Relaxed structures from a DFT study of H at the coincidence interface of Rh(111) with N-terminated WC-type TaN(0001)

They can include metastable forms and reference structures, such as a clean host or a free molecule. Learned potentials proposed many of the starting structures, and made any amorphous part.

A periodic cell (HN52Rh96Ta39), relaxed in r2SCAN with the first 42 atoms held:
188
Lattice="10.7495 0 0 -5.3747 9.3093 0 -5.3747 3.1031 22.7178" pbc="T T T"
Ta 5.364 3.093 19.242
Ta -2.479 3.802 19.221
Ta 3.282 5.258 19.212
Ta -4.564 5.951 19.209
Ta -1.654 6.655 19.212
Ta 1.223 7.398 19.221
Ta -6.622 8.13 19.209
Ta -3.706 8.823 19.209
Ta -0.821 9.541 19.242
Ta -8.687 10.27 19.242
Ta -5.771 10.991 19.212
Ta -2.888 11.704 19.221
Ta 0.41 4.532 19.253
N -2.947 5.473 20.343
N 2.905 6.968 20.343
N -4.964 7.635 20.312
N -4.101 10.463 20.343
N -0.821 3.292 20.441
N 2.099 4.085 20.441
N -5.826 4.811 20.35
N -0.047 6.218 20.441
N -2.087 8.3 20.35
N 0.832 9.041 20.45
N -6.979 9.793 20.35
N -1.27 11.221 20.45
N -9.081 11.952 20.45
Rh 0.444 7.637 22.11
Rh -7.671 12.317 22.11
Rh -2.291 12.259 22.11
Rh 1.814 5.198 22.228
Rh -6.22 5.251 22.236
Rh -3.533 5.37 22.234
Rh -0.868 5.414 22.228
Rh -7.641 7.527 22.234
Rh -2.272 7.739 22.236
Rh -9.038 9.901 22.182
Rh -6.401 9.914 22.236
Rh -3.719 10.006 22.234
Rh -0.965 10.03 22.182
Rh -10.265 12.283 22.182
Rh -5.089 12.293 22.228
Rh -4.964 7.635 22.28
Rh 0.442 1.426 1.688
Rh 3.116 1.443 1.673
Rh 5.782 1.428 1.691
Rh 8.49 1.414 1.683
Rh -0.923 3.741 1.702
Rh 7.128 3.729 1.673
Rh 1.757 3.772 1.702
Rh 4.44 3.779 1.684
Rh -2.299 6.052 1.689
Rh 0.389 6.078 1.702
Rh 3.078 6.112 1.689
Rh 5.767 6.071 1.654
Rh -3.606 8.402 1.654
Rh -0.958 8.398 1.683
Rh 1.728 8.419 1.674
Rh 4.436 8.428 1.654
Rh -0.942 0.644 3.86
Rh 1.75 0.645 3.867
Rh 4.436 0.657 3.862
Rh 7.121 0.65 3.862
Rh -2.289 2.973 3.873
Rh 0.408 2.971 3.882
Rh 3.101 2.976 3.873
Rh 5.784 2.977 3.863
Rh -3.632 5.307 3.869
Rh -0.946 5.306 3.88
Rh 1.755 5.311 3.881
Rh 4.445 5.305 3.862
Rh -4.969 7.632 3.853
Rh -2.286 7.64 3.86
Rh 0.405 7.64 3.872
Rh 3.099 7.637 3.867
Rh -3.63 6.849 6.049
Rh 4.429 6.862 6.048
Rh -4.963 9.187 6.047
Rh -0.939 2.205 6.057
Rh 1.755 2.204 6.065
Rh 4.434 2.199 6.084
Rh 7.119 2.203 6.085
Rh -2.291 4.521 6.065
Rh 0.403 4.528 6.057
Rh 3.088 4.529 6.058
Rh 5.768 4.523 6.067
Rh -0.938 6.854 6.056
Rh 1.741 6.864 6.064
Rh -2.277 9.183 6.062
Rh 0.406 9.19 6.072
Rh 3.092 9.197 6.064
Rh 0.364 1.418 8.239
Rh 5.778 1.452 8.25
Rh 1.734 3.715 8.249
Rh -0.973 3.779 8.247
Rh -2.276 6.114 8.237
Rh 0.441 6.079 8.245
Rh 3.116 6.051 8.239
Rh 5.781 6.08 8.233
Rh -3.632 8.414 8.234
Rh 4.435 8.404 8.232
Rh 3.067 1.422 8.275
Rh 8.446 1.446 8.273
Rh 4.431 3.725 8.274
Rh 7.113 3.773 8.276
Rh -0.943 8.418 8.25
Rh 1.789 8.395 8.257
H 0.4 9.042 9.403
Rh 0.271 2.976 10.41
Rh 1.802 5.197 10.401
Rh 4.487 5.253 10.422
Rh -3.578 5.38 10.43
Rh -0.89 5.397 10.39
Rh 3.143 7.542 10.435
Rh -4.97 7.634 10.383
Rh -2.276 7.702 10.428
Rh -6.385 9.931 10.417
Rh -3.721 9.969 10.428
Rh 2.998 2.927 10.543
Rh 5.815 2.993 10.49
Rh -2.306 3.075 10.542
Rh 1.741 9.935 10.532
Rh -0.988 10.014 10.517
Rh 0.501 7.556 10.594
N 4.121 1.913 12.204
N 7.038 2.627 12.197
N -0.819 3.28 12.22
N 2.115 4.087 12.218
N -0.052 6.231 12.221
N 0.83 9.055 12.224
N 4.935 4.82 12.302
N -2.949 5.479 12.313
N 2.916 6.968 12.319
N -4.964 7.634 12.35
N -2.1 8.307 12.304
N -6.973 9.778 12.303
N -4.1 10.458 12.315
Ta 2.491 2.399 13.433
Ta 5.369 3.096 13.415
Ta -2.474 3.799 13.429
Ta 0.412 4.533 13.395
Ta 3.282 5.257 13.443
Ta -1.652 6.655 13.445
Ta 1.223 7.4 13.44
Ta -0.823 9.541 13.421
Ta 2.068 10.269 13.421
Ta -5.768 10.994 13.443
Ta -4.561 5.948 13.453
Ta -6.623 8.132 13.456
Ta -3.703 8.826 13.453
N -3.722 2.615 14.905
N -0.819 3.339 14.913
N 2.06 4.064 14.914
N 4.955 4.761 14.928
N -2.896 5.465 14.933
N -0.007 6.195 14.915
N 2.873 6.931 14.936
N -4.963 7.635 14.944
N -2.058 8.352 14.929
N 0.818 9.072 14.912
N -7.036 9.794 14.93
N -4.117 10.511 14.934
N -1.235 11.22 14.906
Ta 2.484 2.389 16.328
Ta 5.373 3.097 16.329
Ta -2.481 3.809 16.327
Ta 0.411 4.532 16.327
Ta 3.298 5.251 16.328
Ta -4.552 5.957 16.329
Ta -1.655 6.672 16.329
Ta 1.232 7.399 16.331
Ta -6.622 8.118 16.331
Ta -3.716 8.83 16.33
Ta -0.827 9.547 16.331
Ta 2.063 10.263 16.331
Ta -5.784 10.982 16.328
N -0.819 3.338 17.741
N 2.06 4.064 17.741
N 4.952 4.763 17.729
N -2.899 5.466 17.723
N -0.008 6.193 17.742
N 2.876 6.931 17.724
N -4.963 7.635 17.716
N -2.059 8.348 17.73
N -7.033 9.794 17.73
N -4.117 10.508 17.723
N -3.723 2.615 17.752
N 0.818 9.071 17.753
N -1.236 11.22 17.752

A periodic cell (HN52Rh96Ta39), relaxed in r2SCAN with the first 42 atoms held:
188
Lattice="10.7495 0 0 -5.3747 9.3093 0 -5.3747 3.1031 22.7178" pbc="T T T"
Ta 5.364 3.093 19.242
Ta -2.479 3.802 19.221
Ta 3.282 5.258 19.212
Ta -4.564 5.951 19.209
Ta -1.654 6.655 19.212
Ta 1.223 7.398 19.221
Ta -6.622 8.13 19.209
Ta -3.706 8.823 19.209
Ta -0.821 9.541 19.242
Ta -8.687 10.27 19.242
Ta -5.771 10.991 19.212
Ta -2.888 11.704 19.221
Ta 0.41 4.532 19.253
N -2.947 5.473 20.343
N 2.905 6.968 20.343
N -4.964 7.635 20.312
N -4.101 10.463 20.343
N -0.821 3.292 20.441
N 2.099 4.085 20.441
N -5.826 4.811 20.35
N -0.047 6.218 20.441
N -2.087 8.3 20.35
N 0.832 9.041 20.45
N -6.979 9.793 20.35
N -1.27 11.221 20.45
N -9.081 11.952 20.45
Rh 0.444 7.637 22.11
Rh -7.671 12.317 22.11
Rh -2.291 12.259 22.11
Rh 1.814 5.198 22.228
Rh -6.22 5.251 22.236
Rh -3.533 5.37 22.234
Rh -0.868 5.414 22.228
Rh -7.641 7.527 22.234
Rh -2.272 7.739 22.236
Rh -9.038 9.901 22.182
Rh -6.401 9.914 22.236
Rh -3.719 10.006 22.234
Rh -0.965 10.03 22.182
Rh -10.265 12.283 22.182
Rh -5.089 12.293 22.228
Rh -4.964 7.635 22.28
Rh 0.447 1.428 1.689
Rh 3.12 1.445 1.671
Rh 5.787 1.43 1.691
Rh 8.494 1.416 1.683
Rh -0.919 3.743 1.703
Rh 7.133 3.731 1.673
Rh 1.763 3.774 1.702
Rh 4.445 3.781 1.682
Rh -2.293 6.054 1.689
Rh 0.394 6.079 1.702
Rh 3.084 6.114 1.689
Rh 5.772 6.073 1.654
Rh -3.6 8.404 1.654
Rh -0.953 8.4 1.684
Rh 1.732 8.421 1.673
Rh 4.442 8.43 1.654
Rh -0.933 0.649 3.859
Rh 1.761 0.648 3.866
Rh 4.445 0.659 3.863
Rh 7.126 0.654 3.862
Rh -2.28 2.978 3.872
Rh 0.416 2.975 3.88
Rh 3.109 2.978 3.874
Rh 5.793 2.98 3.864
Rh -3.623 5.311 3.868
Rh -0.937 5.311 3.882
Rh 1.762 5.314 3.88
Rh 4.454 5.309 3.86
Rh -4.959 7.636 3.852
Rh -2.276 7.643 3.862
Rh 0.413 7.645 3.872
Rh 3.106 7.64 3.866
Rh -3.617 6.854 6.049
Rh 4.439 6.866 6.047
Rh -4.951 9.194 6.046
Rh -0.928 2.209 6.058
Rh 1.77 2.208 6.062
Rh 4.446 2.204 6.082
Rh 7.126 2.209 6.084
Rh -2.28 4.527 6.066
Rh 0.414 4.534 6.057
Rh 3.1 4.532 6.055
Rh 5.78 4.529 6.065
Rh -0.927 6.86 6.059
Rh 1.755 6.867 6.064
Rh -2.262 9.186 6.064
Rh 0.417 9.195 6.084
Rh 3.101 9.2 6.053
Rh 0.391 1.433 8.233
Rh 1.754 3.721 8.247
Rh -0.957 3.791 8.246
Rh 3.129 6.045 8.235
Rh -2.258 6.125 8.237
Rh 0.454 6.096 8.25
Rh 5.797 6.085 8.233
Rh -3.614 8.42 8.232
Rh 4.468 8.4 8.217
Rh 3.093 1.418 8.275
Rh 5.781 1.44 8.263
Rh 8.453 1.479 8.255
Rh 4.45 3.728 8.272
Rh 7.126 3.783 8.278
Rh -0.905 8.433 8.274
Rh 1.752 8.398 8.256
H 3.062 9.188 9.363
Rh 0.299 2.994 10.393
Rh 1.825 5.201 10.405
Rh 4.509 5.255 10.416
Rh -3.562 5.389 10.428
Rh -0.867 5.413 10.402
Rh -4.947 7.634 10.388
Rh -2.254 7.717 10.42
Rh -3.705 9.977 10.422
Rh 3.027 2.922 10.55
Rh 5.837 2.988 10.488
Rh 3.151 7.528 10.452
Rh 1.717 9.938 10.527
Rh -6.348 9.964 10.464
Rh -0.955 10.005 10.486
Rh -2.277 3.102 10.557
Rh 0.5 7.586 10.553
N 4.117 1.913 12.198
N 7.03 2.628 12.2
N -0.832 3.28 12.218
N 2.11 4.089 12.22
N -0.058 6.23 12.218
N 0.817 9.054 12.207
N 4.929 4.822 12.304
N -2.955 5.48 12.316
N 2.905 6.961 12.327
N -2.106 8.303 12.305
N -6.988 9.777 12.318
N -4.103 10.451 12.313
N -4.965 7.633 12.352
Ta 2.486 2.397 13.43
Ta 5.362 3.097 13.414
Ta -2.481 3.797 13.432
Ta 0.407 4.53 13.393
Ta 3.276 5.255 13.449
Ta -1.655 6.653 13.444
Ta 1.215 7.399 13.437
Ta -0.83 9.542 13.416
Ta 2.059 10.266 13.422
Ta -5.772 10.992 13.443
Ta -4.568 5.947 13.454
Ta -6.627 8.128 13.458
Ta -3.707 8.825 13.457
N -3.727 2.614 14.905
N -0.823 3.336 14.913
N 2.055 4.061 14.915
N 4.95 4.76 14.93
N -2.9 5.464 14.934
N -0.011 6.194 14.914
N 2.869 6.929 14.938
N -4.968 7.634 14.945
N -2.061 8.351 14.93
N 0.813 9.071 14.908
N -7.04 9.791 14.933
N -4.122 10.509 14.933
N -1.239 11.22 14.905
Ta 2.481 2.388 16.328
Ta 5.37 3.096 16.329
Ta -2.484 3.808 16.328
Ta 0.408 4.531 16.326
Ta 3.295 5.25 16.33
Ta -4.555 5.956 16.33
Ta -1.658 6.671 16.328
Ta 1.228 7.398 16.33
Ta -6.625 8.117 16.332
Ta -3.718 8.829 16.331
Ta -0.83 9.546 16.329
Ta 2.059 10.262 16.331
Ta -5.787 10.98 16.329
N -0.821 3.338 17.741
N 2.058 4.063 17.741
N 4.95 4.762 17.73
N -2.901 5.465 17.723
N -0.009 6.193 17.741
N 2.873 6.931 17.724
N -4.965 7.634 17.717
N -2.061 8.348 17.73
N -7.035 9.793 17.73
N -4.119 10.507 17.723
N -3.725 2.615 17.752
N 0.816 9.07 17.752
N -1.238 11.219 17.752

A periodic cell (HN52Rh96Ta39), relaxed in r2SCAN with the first 42 atoms held:
188
Lattice="10.7495 0 0 -5.3747 9.3093 0 -5.3747 3.1031 22.7178" pbc="T T T"
Ta 5.364 3.093 19.242
Ta -2.479 3.802 19.221
Ta 3.282 5.258 19.212
Ta -4.564 5.951 19.209
Ta -1.654 6.655 19.212
Ta 1.223 7.398 19.221
Ta -6.622 8.13 19.209
Ta -3.706 8.823 19.209
Ta -0.821 9.541 19.242
Ta -8.687 10.27 19.242
Ta -5.771 10.991 19.212
Ta -2.888 11.704 19.221
Ta 0.41 4.532 19.253
N -2.947 5.473 20.343
N 2.905 6.968 20.343
N -4.964 7.635 20.312
N -4.101 10.463 20.343
N -0.821 3.292 20.441
N 2.099 4.085 20.441
N -5.826 4.811 20.35
N -0.047 6.218 20.441
N -2.087 8.3 20.35
N 0.832 9.041 20.45
N -6.979 9.793 20.35
N -1.27 11.221 20.45
N -9.081 11.952 20.45
Rh 0.444 7.637 22.11
Rh -7.671 12.317 22.11
Rh -2.291 12.259 22.11
Rh 1.814 5.198 22.228
Rh -6.22 5.251 22.236
Rh -3.533 5.37 22.234
Rh -0.868 5.414 22.228
Rh -7.641 7.527 22.234
Rh -2.272 7.739 22.236
Rh -9.038 9.901 22.182
Rh -6.401 9.914 22.236
Rh -3.719 10.006 22.234
Rh -0.965 10.03 22.182
Rh -10.265 12.283 22.182
Rh -5.089 12.293 22.228
Rh -4.964 7.635 22.28
Rh 0.444 1.429 1.689
Rh 3.118 1.445 1.671
Rh 5.784 1.43 1.689
Rh 8.491 1.416 1.683
Rh -0.922 3.744 1.703
Rh 7.13 3.731 1.673
Rh 1.759 3.774 1.703
Rh 4.442 3.781 1.683
Rh -2.296 6.055 1.689
Rh 0.391 6.08 1.702
Rh 3.08 6.115 1.689
Rh 5.769 6.074 1.654
Rh -3.604 8.404 1.654
Rh -0.956 8.402 1.681
Rh 1.73 8.422 1.673
Rh 4.438 8.431 1.654
Rh -0.939 0.65 3.86
Rh 1.755 0.651 3.866
Rh 4.441 0.661 3.864
Rh 7.123 0.655 3.862
Rh -2.284 2.978 3.874
Rh 0.411 2.976 3.882
Rh 3.104 2.979 3.873
Rh 5.789 2.98 3.863
Rh -3.627 5.311 3.867
Rh -0.942 5.311 3.882
Rh 1.757 5.315 3.88
Rh 4.449 5.308 3.859
Rh -4.964 7.639 3.851
Rh -2.28 7.645 3.86
Rh 0.408 7.646 3.871
Rh 3.099 7.643 3.866
Rh -3.623 6.858 6.046
Rh 4.433 6.87 6.037
Rh -4.957 9.194 6.047
Rh -0.936 2.213 6.059
Rh 1.762 2.209 6.065
Rh 4.442 2.202 6.082
Rh 7.122 2.209 6.085
Rh -2.285 4.527 6.068
Rh 0.408 4.536 6.06
Rh 3.095 4.531 6.056
Rh 5.773 4.527 6.064
Rh -0.933 6.862 6.056
Rh 1.746 6.873 6.065
Rh -2.267 9.188 6.062
Rh 0.41 9.195 6.081
Rh 3.092 9.202 6.063
Rh 0.372 1.433 8.237
Rh 3.091 6.045 8.22
Rh -2.263 6.128 8.238
Rh 0.442 6.103 8.249
Rh 5.818 6.072 8.212
Rh -3.612 8.43 8.228
Rh 4.435 8.446 8.216
Rh 3.085 1.421 8.277
Rh 5.783 1.433 8.263
Rh 8.441 1.451 8.274
Rh 1.742 3.719 8.251
Rh 4.441 3.715 8.27
Rh -0.967 3.791 8.251
Rh 7.12 3.775 8.279
Rh -0.91 8.435 8.273
Rh 1.757 8.422 8.271
H 4.452 6.821 9.297
Rh 0.28 2.99 10.405
Rh 1.795 5.198 10.407
Rh 4.492 5.233 10.442
Rh -3.561 5.384 10.433
Rh -0.877 5.427 10.407
Rh -4.946 7.655 10.406
Rh -2.267 7.722 10.418
Rh -6.382 9.962 10.428
Rh -3.717 9.983 10.422
Rh 3.013 2.927 10.55
Rh 5.83 2.981 10.487
Rh 0.495 7.606 10.545
Rh 3.113 7.573 10.459
Rh 1.731 9.925 10.489
Rh -0.961 10.007 10.492
Rh -2.295 3.084 10.551
N 4.119 1.911 12.199
N 7.038 2.626 12.198
N -0.825 3.279 12.219
N 2.114 4.088 12.22
N -0.058 6.225 12.221
N 0.821 9.052 12.199
N 4.935 4.812 12.314
N -2.951 5.477 12.317
N 2.905 6.966 12.327
N -2.103 8.301 12.305
N -6.979 9.78 12.305
N -4.103 10.454 12.315
N -4.96 7.635 12.362
Ta 2.49 2.396 13.431
Ta 5.368 3.091 13.417
Ta -2.478 3.796 13.432
Ta 0.411 4.53 13.395
Ta 3.281 5.256 13.448
Ta -1.653 6.652 13.445
Ta 1.215 7.399 13.435
Ta -0.825 9.54 13.414
Ta 2.063 10.265 13.416
Ta -5.77 10.991 13.443
Ta -4.564 5.945 13.458
Ta -6.626 8.13 13.456
Ta -3.702 8.826 13.458
N -3.724 2.612 14.905
N -0.82 3.337 14.913
N 2.059 4.062 14.914
N 4.953 4.759 14.932
N -2.898 5.463 14.935
N -0.009 6.193 14.915
N 2.871 6.929 14.938
N -4.965 7.634 14.947
N -2.059 8.35 14.93
N 0.815 9.07 14.905
N -7.038 9.791 14.929
N -4.118 10.509 14.934
N -1.237 11.218 14.905
Ta 2.483 2.387 16.328
Ta 5.372 3.096 16.33
Ta -2.482 3.808 16.328
Ta 0.41 4.531 16.327
Ta 3.297 5.25 16.33
Ta -4.554 5.956 16.332
Ta -1.656 6.671 16.329
Ta 1.23 7.398 16.329
Ta -6.623 8.117 16.331
Ta -3.717 8.829 16.331
Ta -0.828 9.545 16.329
Ta 2.061 10.261 16.329
Ta -5.785 10.98 16.328
N -0.82 3.337 17.741
N 2.059 4.063 17.741
N 4.951 4.762 17.73
N -2.899 5.465 17.723
N -0.008 6.193 17.741
N 2.874 6.931 17.724
N -4.964 7.634 17.717
N -2.059 8.348 17.73
N -7.034 9.793 17.73
N -4.118 10.507 17.723
N -3.724 2.614 17.752
N 0.817 9.07 17.752
N -1.237 11.219 17.752

A periodic cell (HN52Rh96Ta39), relaxed in r2SCAN with the first 42 atoms held:
188
Lattice="10.7495 0 0 -5.3747 9.3093 0 -5.3747 3.1031 22.7178" pbc="T T T"
Ta 5.364 3.093 19.242
Ta -2.479 3.802 19.221
Ta 3.282 5.258 19.212
Ta -4.564 5.951 19.209
Ta -1.654 6.655 19.212
Ta 1.223 7.398 19.221
Ta -6.622 8.13 19.209
Ta -3.706 8.823 19.209
Ta -0.821 9.541 19.242
Ta -8.687 10.27 19.242
Ta -5.771 10.991 19.212
Ta -2.888 11.704 19.221
Ta 0.41 4.532 19.253
N -2.947 5.473 20.343
N 2.905 6.968 20.343
N -4.964 7.635 20.312
N -4.101 10.463 20.343
N -0.821 3.292 20.441
N 2.099 4.085 20.441
N -5.826 4.811 20.35
N -0.047 6.218 20.441
N -2.087 8.3 20.35
N 0.832 9.041 20.45
N -6.979 9.793 20.35
N -1.27 11.221 20.45
N -9.081 11.952 20.45
Rh 0.444 7.637 22.11
Rh -7.671 12.317 22.11
Rh -2.291 12.259 22.11
Rh 1.814 5.198 22.228
Rh -6.22 5.251 22.236
Rh -3.533 5.37 22.234
Rh -0.868 5.414 22.228
Rh -7.641 7.527 22.234
Rh -2.272 7.739 22.236
Rh -9.038 9.901 22.182
Rh -6.401 9.914 22.236
Rh -3.719 10.006 22.234
Rh -0.965 10.03 22.182
Rh -10.265 12.283 22.182
Rh -5.089 12.293 22.228
Rh -4.964 7.635 22.28
Rh 0.444 1.424 1.689
Rh 3.117 1.44 1.672
Rh 5.784 1.426 1.692
Rh 8.491 1.412 1.683
Rh -0.922 3.739 1.703
Rh 7.13 3.728 1.672
Rh 1.759 3.77 1.703
Rh 4.442 3.777 1.684
Rh -2.297 6.05 1.688
Rh 0.391 6.076 1.702
Rh 3.08 6.111 1.689
Rh 5.769 6.069 1.653
Rh -3.604 8.399 1.655
Rh -0.956 8.396 1.683
Rh 1.729 8.418 1.673
Rh 4.438 8.426 1.655
Rh -0.94 0.641 3.86
Rh 1.754 0.641 3.867
Rh 7.122 0.646 3.864
Rh 4.441 0.652 3.863
Rh -2.285 2.969 3.873
Rh 0.41 2.969 3.881
Rh 3.104 2.973 3.872
Rh 5.787 2.972 3.864
Rh -3.628 5.304 3.869
Rh -0.942 5.305 3.88
Rh 1.757 5.309 3.881
Rh 4.448 5.303 3.86
Rh -4.966 7.63 3.853
Rh -2.28 7.637 3.862
Rh 0.409 7.639 3.873
Rh 3.1 7.634 3.868
Rh -3.625 6.842 6.046
Rh 4.433 6.858 6.046
Rh -4.959 9.181 6.048
Rh -0.938 2.203 6.059
Rh 1.76 2.196 6.057
Rh 4.439 2.194 6.084
Rh 7.121 2.198 6.084
Rh -2.287 4.518 6.065
Rh 0.404 4.525 6.059
Rh 3.094 4.524 6.057
Rh 5.774 4.518 6.064
Rh -0.934 6.851 6.059
Rh 1.747 6.862 6.066
Rh -2.271 9.173 6.065
Rh 0.411 9.183 6.084
Rh 3.093 9.191 6.066
Rh 0.348 1.395 8.227
Rh 1.745 3.737 8.23
Rh 3.121 6.048 8.239
Rh -2.265 6.111 8.238
Rh 5.787 6.077 8.231
Rh -3.626 8.396 8.232
Rh 4.432 8.395 8.231
Rh 3.106 1.389 8.261
Rh 5.784 1.421 8.262
Rh 8.438 1.437 8.274
Rh 4.449 3.722 8.269
Rh -0.979 3.78 8.252
Rh 7.115 3.767 8.273
Rh 0.445 6.089 8.252
Rh -0.907 8.417 8.272
Rh 1.77 8.401 8.275
H 1.653 2.304 9.406
Rh 1.815 5.199 10.416
Rh 4.5 5.248 10.417
Rh -3.571 5.378 10.429
Rh -0.878 5.41 10.402
Rh 3.135 7.538 10.428
Rh -4.971 7.624 10.381
Rh -2.263 7.699 10.42
Rh -6.4 9.918 10.417
Rh 0.245 2.983 10.462
Rh 5.817 2.975 10.482
Rh -2.324 3.063 10.536
Rh 0.502 7.586 10.549
Rh -3.717 9.931 10.464
Rh 1.729 9.915 10.489
Rh -0.942 9.973 10.486
Rh 3.053 2.91 10.584
N 4.123 1.921 12.2
N 7.041 2.632 12.196
N -0.822 3.287 12.235
N 2.117 4.094 12.224
N -0.055 6.23 12.22
N 0.823 9.057 12.197
N 4.932 4.826 12.304
N -2.949 5.479 12.312
N 2.911 6.972 12.316
N -4.967 7.637 12.349
N -2.098 8.309 12.3
N -6.971 9.783 12.307
N -4.108 10.466 12.327
Ta 2.491 2.401 13.44
Ta 5.368 3.1 13.414
Ta -2.479 3.801 13.433
Ta 0.413 4.537 13.398
Ta 3.283 5.262 13.448
Ta -1.654 6.658 13.442
Ta 1.218 7.404 13.431
Ta -0.824 9.546 13.414
Ta 2.065 10.271 13.413
Ta -4.562 5.951 13.452
Ta -6.625 8.134 13.454
Ta -3.703 8.827 13.452
Ta -5.772 10.997 13.452
N -3.724 2.616 14.904
N -0.821 3.341 14.918
N 2.06 4.066 14.917
N 4.953 4.763 14.929
N -2.898 5.468 14.933
N -0.009 6.198 14.914
N 2.872 6.934 14.935
N -4.963 7.638 14.943
N -2.06 8.354 14.928
N 0.816 9.074 14.903
N -7.037 9.796 14.931
N -4.118 10.513 14.938
N -1.235 11.222 14.905
Ta 2.483 2.39 16.331
Ta 5.372 3.099 16.329
Ta -2.482 3.811 16.328
Ta 0.41 4.534 16.328
Ta 3.298 5.253 16.329
Ta -4.553 5.958 16.329
Ta -1.656 6.674 16.328
Ta 1.23 7.401 16.328
Ta -6.623 8.12 16.33
Ta -3.716 8.831 16.33
Ta -0.827 9.548 16.328
Ta 2.061 10.264 16.328
Ta -5.785 10.983 16.331
N -0.82 3.34 17.742
N 2.059 4.065 17.742
N 4.951 4.764 17.73
N -2.899 5.467 17.723
N -0.008 6.195 17.741
N 2.874 6.933 17.723
N -4.964 7.636 17.716
N -2.059 8.349 17.729
N -7.035 9.794 17.73
N -4.117 10.508 17.724
N -3.724 2.615 17.752
N 0.817 9.072 17.751
N -1.236 11.22 17.752
